Relaxed crystal structures

NpB2C (R-3m), relaxed in r2SCAN:
{"group": "R-3m", "cell": {"a": 6.566, "c": 10.968}, "sites": [["Np", "3a", 0, 0, 0], ["Np", "6c", 0, 0, 0.3133], ["B", "18g", 0.2739, 0, 0.5], ["C", "9d", 0.5, 0, 0.5]]}

V2CS (P63/mmc), relaxed in r2SCAN:
{"group": "P6_3/mmc", "cell": {"a": 3.131, "c": 10.643}, "sites": [["V", "4f", "1/3", "2/3", 0.0934], ["S", "2d", "1/3", "2/3", 0.75], ["C", "2a", 0, 0, 0]]}
